Relaxed structures from a DFT study of Zr in place of Nb at the 180° domain wall on (11-20) in R3c LiNbO3

They can include metastable forms and reference structures, such as a clean host or a free molecule. Learned potentials proposed many of the starting structures, and made any amorphous part.

The defect with the wall at one place (Li44Nb43O132Zr, charge -1), relaxed in r2SCAN+rVV10:
220
Lattice="9.2254 2.9541 0 -9.2254 5.9081 0 4.6119 1.4767 28.1051" pbc="T T T"
O -1.576 2.261 0.291
O 3.05 4.897 0.334
O -6.189 5.215 0.291
O -1.563 7.852 0.334
O 3.15 2.049 0.619
O -1.463 5.003 0.618
Nb 4.095 3.545 1.24
Nb -0.518 6.499 1.239
Nb -2.809 3.518 1.3
Li 0.188 3.576 1.329
Li 7.051 3.578 1.291
Nb -7.422 6.471 1.302
Li -4.423 6.531 1.33
Li 2.439 6.531 1.288
O 5.469 4.989 1.958
O 0.856 7.943 1.959
O 5.458 2.275 2.207
O 0.845 5.228 2.204
O 0.884 1.938 2.256
O -3.729 4.892 2.255
O -1.418 3.397 2.817
O -6.03 6.351 2.817
O 3.19 3.752 2.922
O -1.423 6.705 2.921
O 3.179 6.461 3.15
O 7.792 3.506 3.152
Nb -0.521 2.038 3.825
Li 2.497 2.077 3.812
Nb -5.134 4.99 3.824
Li -2.114 5.031 3.816
Nb 1.78 4.996 3.83
Li 4.768 4.981 3.839
Nb -2.83 7.948 3.833
Li 0.153 7.933 3.844
O 0.887 3.489 4.497
O -3.726 6.441 4.496
O 0.884 0.77 4.721
O -3.728 3.724 4.721
O 5.529 3.394 4.824
O 0.915 6.347 4.826
O 3.216 4.874 5.384
O -1.395 7.821 5.388
O -1.416 2.25 5.463
O -6.028 5.205 5.463
O 3.2 2.01 5.702
O -1.41 4.961 5.708
Nb 1.774 0.582 6.382
Nb -2.839 3.534 6.383
Li 0.182 3.546 6.394
Nb 4.087 3.524 6.377
Li 7.09 3.521 6.369
Li -4.439 6.493 6.384
Nb -0.519 6.472 6.388
Li 2.47 6.474 6.378
O 5.505 4.974 7.043
O 0.894 7.931 7.044
O 5.514 2.246 7.272
O 0.908 5.213 7.29
O 0.896 1.921 7.363
O -3.717 4.876 7.36
O -1.413 3.397 7.937
O -6.024 6.354 7.936
O 3.192 3.713 8.01
O -1.413 6.673 8.021
O 7.817 3.493 8.257
O 3.209 6.453 8.255
Nb -0.54 2.057 8.938
Li 2.466 2.059 8.921
Nb 6.386 2.068 8.942
Nb -5.149 5.012 8.934
Li -2.138 5.015 8.937
Li 0.154 7.965 8.943
Nb 1.793 5.01 8.968
Li 4.768 5.025 8.955
O 0.881 3.49 9.594
O -3.728 6.451 9.588
O 10.102 3.728 9.836
O 5.507 6.702 9.841
O 5.505 3.423 9.875
O 0.904 6.362 9.912
O 3.219 4.868 10.457
O -1.405 7.819 10.478
O 7.796 5.201 10.582
O 3.192 8.16 10.585
O 3.156 2.011 10.794
O -1.413 4.958 10.814
Nb 4.09 3.48 11.504
Li 7.081 3.522 11.465
Nb 10.995 3.531 11.486
Li 0.196 3.565 11.508
Li -4.435 6.505 11.478
Nb -0.522 6.467 11.49
Li 2.506 6.458 11.516
Nb 6.385 6.487 11.5
O 5.479 4.991 12.144
O 0.876 7.937 12.149
O 5.458 2.282 12.276
O 0.901 5.239 12.389
O 0.892 1.926 12.49
O -3.746 4.867 12.497
O -1.435 3.414 13.067
O 3.15 3.749 13.11
O -6.061 6.356 13.067
O -1.418 6.65 13.118
O 7.847 3.534 13.333
O 3.185 6.446 13.423
Li 2.462 2.121 14.02
Zr 6.445 2.103 14.049
Li -2.114 5.045 14.03
Nb 8.739 5.035 14.045
Li 4.75 5.105 14.005
Li 0.206 8.031 14.02
Nb 1.829 5.071 14.075
Nb 4.139 8.035 14.082
O 0.869 3.518 14.67
O -3.801 6.394 14.748
O 5.305 3.503 15.006
O 9.98 3.74 15.05
O 0.74 6.372 15.004
O 5.358 6.659 15.061
O 3.019 4.844 15.679
O 7.692 5.163 15.678
O -1.521 7.803 15.719
O 3.048 8.111 15.692
O 2.979 2.108 15.974
O -1.628 5.048 15.982
Li 8.297 3.537 16.648
Li 1.349 3.581 16.631
Nb 4.338 3.605 16.611
Li 3.654 6.473 16.639
Nb 6.619 6.516 16.571
Nb -0.303 6.577 16.637
Nb 2.018 9.486 16.588
Li -3.285 6.505 16.656
O 5.251 5.095 17.325
O 0.67 8.037 17.32
O 5.245 2.232 17.61
O 9.898 4.851 17.554
O 0.627 5.183 17.631
O 5.292 7.804 17.558
O 2.923 3.71 18.184
O -1.679 6.656 18.192
O 7.544 6.292 18.279
O 2.943 9.269 18.278
O 7.572 3.599 18.512
O 2.956 6.566 18.515
Li 3.637 2.088 19.145
Li -0.977 5.029 19.143
Nb 2.03 5.064 19.14
Li 5.96 5.091 19.175
Nb 8.952 5.091 19.167
Nb -2.581 8.022 19.158
Li 1.356 8.039 19.184
Nb 4.345 8.036 19.166
O 0.616 3.629 19.86
O -3.993 6.583 19.853
O 5.244 3.4 20.076
O 0.631 6.361 20.085
O 9.829 3.731 20.19
O 5.219 6.685 20.191
O 2.916 4.855 20.817
O 7.528 5.19 20.756
O -1.695 7.814 20.819
O 2.916 8.147 20.752
O 2.929 2.141 21.057
O -1.685 5.096 21.058
Li 1.35 3.6 21.729
Nb 4.337 3.601 21.714
Li 8.262 3.576 21.709
Nb -0.269 6.549 21.718
Li 3.641 6.527 21.705
Nb 6.647 6.54 21.714
Li -3.268 6.551 21.733
Nb 2.031 9.495 21.709
O 5.223 5.107 22.401
O 0.61 8.061 22.404
O 9.848 4.877 22.65
O 5.235 7.829 22.649
O 5.212 2.251 22.713
O 0.6 5.199 22.717
O 2.903 3.728 23.277
O -1.713 6.682 23.277
O 7.534 6.35 23.387
O 2.92 9.302 23.384
O 7.541 3.632 23.606
O 2.928 6.584 23.606
Li 3.653 2.139 24.258
Nb 6.644 2.127 24.265
Li -0.96 5.094 24.261
Nb 2.033 5.08 24.269
Li 5.923 5.052 24.288
Nb 8.94 5.094 24.275
Li 1.312 8.006 24.287
Nb 4.325 8.049 24.273
O 0.631 3.62 24.954
O -3.984 6.575 24.952
O 5.236 3.374 25.182
O 0.623 6.327 25.182
O 9.836 3.73 25.291
O 5.223 6.686 25.292
O 2.965 4.849 25.9
O 7.536 5.185 25.851
O -1.649 7.802 25.898
O 2.923 8.139 25.851
O 12.178 5.09 26.145
O 7.565 8.044 26.145
Li 1.369 3.548 26.812
Li 8.23 3.549 26.771
Nb 11.228 3.607 26.796
Li -3.244 6.502 26.809
Li 3.619 6.504 26.771
Nb 6.614 6.561 26.795
Nb 4.326 3.583 26.859
Nb -0.288 6.538 26.858
O 5.27 5.076 27.487
O 0.657 8.03 27.486
O 5.37 2.227 27.769
O 9.998 4.866 27.815
O 0.756 5.182 27.769
O 5.386 7.82 27.815

The defect with the wall at one place (Li44Nb43O132Zr, charge -1), relaxed in r2SCAN+rVV10:
220
Lattice="9.2254 2.9541 0 -9.2254 5.9081 0 4.6119 1.4767 28.1051" pbc="T T T"
O -1.573 2.263 0.295
O 3.055 4.896 0.333
O -6.186 5.216 0.294
O -1.558 7.851 0.334
O 3.152 2.049 0.619
O -1.461 5.004 0.618
Nb 4.098 3.542 1.244
Nb -0.514 6.496 1.242
Nb -2.81 3.517 1.297
Li 0.188 3.572 1.329
Li 7.057 3.579 1.293
Nb -7.424 6.471 1.298
Li -4.424 6.527 1.331
Li 2.444 6.532 1.29
O 5.471 4.987 1.959
O 0.858 7.941 1.96
O 5.46 2.273 2.206
O 0.845 5.226 2.204
O 0.886 1.938 2.259
O -3.727 4.891 2.258
O -1.416 3.397 2.818
O -6.029 6.35 2.817
O 3.19 3.751 2.922
O -1.422 6.705 2.922
O 7.793 3.505 3.154
O 3.178 6.459 3.152
Nb -0.521 2.038 3.825
Li 2.495 2.075 3.811
Nb -5.134 4.991 3.823
Li -2.116 5.029 3.816
Nb 1.778 4.997 3.832
Li 4.77 4.983 3.838
Nb -2.831 7.948 3.835
Li 0.155 7.936 3.843
O 0.887 3.489 4.499
O -3.725 6.442 4.497
O 0.885 0.769 4.721
O -3.727 3.723 4.721
O 5.525 3.393 4.825
O 0.911 6.345 4.828
O 3.212 4.877 5.388
O -1.398 7.823 5.392
O -1.416 2.25 5.464
O -6.027 5.205 5.463
O 3.197 2.013 5.702
O -1.41 4.963 5.711
Nb 1.774 0.582 6.382
Nb -2.84 3.534 6.384
Li 0.177 3.545 6.396
Nb 4.083 3.528 6.379
Li 7.09 3.526 6.37
Li -4.445 6.49 6.383
Nb -0.523 6.474 6.391
Li 2.469 6.479 6.383
O 5.504 4.971 7.044
O 0.895 7.928 7.044
O 5.507 2.244 7.273
O 0.903 5.212 7.298
O 0.895 1.92 7.361
O -3.718 4.876 7.357
O -1.413 3.394 7.935
O -6.023 6.352 7.933
O 3.192 3.714 8.016
O -1.41 6.676 8.03
O 7.812 3.486 8.26
O 3.205 6.447 8.262
Nb -0.543 2.053 8.94
Li 2.467 2.055 8.928
Nb 6.376 2.07 8.938
Nb -5.15 5.01 8.938
Li -2.138 5.013 8.938
Li 0.162 7.965 8.937
Nb 1.79 5.008 8.97
Li 4.769 5.022 8.957
O 0.882 3.487 9.595
O -3.728 6.449 9.589
O 10.103 3.721 9.832
O 5.508 6.697 9.832
O 5.497 3.416 9.884
O 0.899 6.355 9.927
O 3.212 4.864 10.479
O -1.417 7.827 10.498
O 7.797 5.199 10.576
O 3.189 8.159 10.579
O 3.161 2.013 10.806
O -1.406 4.964 10.817
Li 0.162 3.548 11.501
Nb 4.085 3.487 11.521
Li 7.066 3.539 11.479
Nb 10.982 3.542 11.493
Li -4.454 6.501 11.48
Nb -0.533 6.486 11.488
Li 2.516 6.476 11.514
Nb 6.373 6.5 11.502
O 5.486 4.986 12.149
O 0.882 7.928 12.157
O 5.465 2.277 12.291
O 0.909 5.218 12.395
O 0.893 1.936 12.474
O -3.739 4.881 12.47
O -1.419 3.405 13.047
O -6.051 6.345 13.052
O -1.386 6.622 13.148
O 3.178 3.722 13.155
O 7.848 3.519 13.351
O 3.209 6.428 13.423
Nb 1.791 5.037 14.049
Li 4.779 5.069 14.045
Zr -2.799 7.95 14.042
Li 2.425 2.053 14.064
Li -2.166 4.979 14.071
Nb 8.696 5.024 14.055
Li 0.222 8.006 14.063
Nb 4.09 8.013 14.088
O 0.876 3.518 14.702
O -3.789 6.363 14.759
O 10.107 3.769 14.973
O 5.489 6.67 14.978
O 5.458 3.486 15.112
O 0.863 6.361 15.066
O 3.13 4.892 15.672
O 7.768 5.233 15.693
O -1.409 7.868 15.692
O 3.108 8.162 15.695
O 3.159 2.026 15.95
O -1.446 4.981 15.951
Nb 4.138 3.529 16.526
Li 0.159 3.591 16.585
Li 7.114 3.588 16.587
Li -4.465 6.532 16.604
Nb -0.512 6.479 16.596
Li 2.461 6.523 16.59
Nb 6.391 6.484 16.637
Nb 11.014 3.537 16.65
O 5.452 5.015 17.317
O 0.848 7.953 17.291
O 5.352 2.256 17.62
O 9.976 4.898 17.566
O 0.75 5.219 17.612
O 5.368 7.852 17.565
O 3.088 3.7 18.25
O 7.699 6.326 18.206
O -1.543 6.639 18.25
O 3.084 9.285 18.195
O 7.594 3.588 18.533
O 2.979 6.551 18.535
Nb 2.051 5.019 19.116
Nb -2.596 8 19.129
Li 3.69 2.067 19.169
Li -0.909 5.016 19.193
Li 5.931 5.026 19.232
Nb 8.925 5.091 19.19
Li 1.327 7.965 19.227
Nb 4.319 8.032 19.189
O 0.659 3.611 19.862
O -3.962 6.56 19.865
O 5.291 3.37 20.118
O 0.671 6.324 20.115
O 9.858 3.711 20.172
O 5.245 6.664 20.174
O 7.547 5.197 20.733
O 2.935 8.153 20.728
O 2.942 4.84 20.834
O -1.676 7.786 20.828
O 2.954 2.13 21.055
O -1.659 5.08 21.061
Li 1.36 3.626 21.736
Nb 4.341 3.612 21.727
Li 8.245 3.558 21.701
Nb 11.254 3.603 21.707
Li 3.628 6.517 21.703
Li -3.25 6.574 21.735
Nb -0.264 6.566 21.714
Nb 6.644 6.556 21.718
O 5.244 5.105 22.411
O 0.629 8.062 22.408
O 9.862 4.875 22.64
O 5.248 7.825 22.64
O 5.213 2.247 22.735
O 0.6 5.201 22.736
O 2.908 3.717 23.288
O -1.707 6.672 23.289
O 7.546 6.341 23.378
O 2.932 9.293 23.372
O 7.553 3.625 23.603
O 2.94 6.578 23.603
Li 3.665 2.132 24.258
Li 5.939 5.05 24.294
Li -0.945 5.089 24.256
Nb 2.031 5.08 24.261
Nb 8.948 5.088 24.276
Nb -2.577 8.031 24.261
Li 1.325 8.006 24.288
Nb 4.331 8.046 24.275
O 0.635 3.612 24.956
O -3.98 6.569 24.955
O 5.246 3.375 25.19
O 0.635 6.329 25.19
O 9.844 3.727 25.287
O 5.23 6.684 25.287
O 7.543 5.186 25.844
O 2.93 8.141 25.844
O 2.964 4.845 25.902
O -1.648 7.8 25.903
O 12.184 5.087 26.145
O 7.572 8.042 26.144
Li 8.229 3.55 26.771
Li 1.371 3.55 26.811
Nb 11.233 3.608 26.8
Li -3.242 6.505 26.81
Li 3.617 6.503 26.769
Nb 6.62 6.562 26.798
Nb 4.326 3.59 26.854
Nb -0.288 6.543 26.857
O 5.275 5.078 27.486
O 0.663 8.031 27.488
O 5.368 2.228 27.771
O 10.002 4.864 27.813
O 0.755 5.182 27.771
O 5.39 7.819 27.814
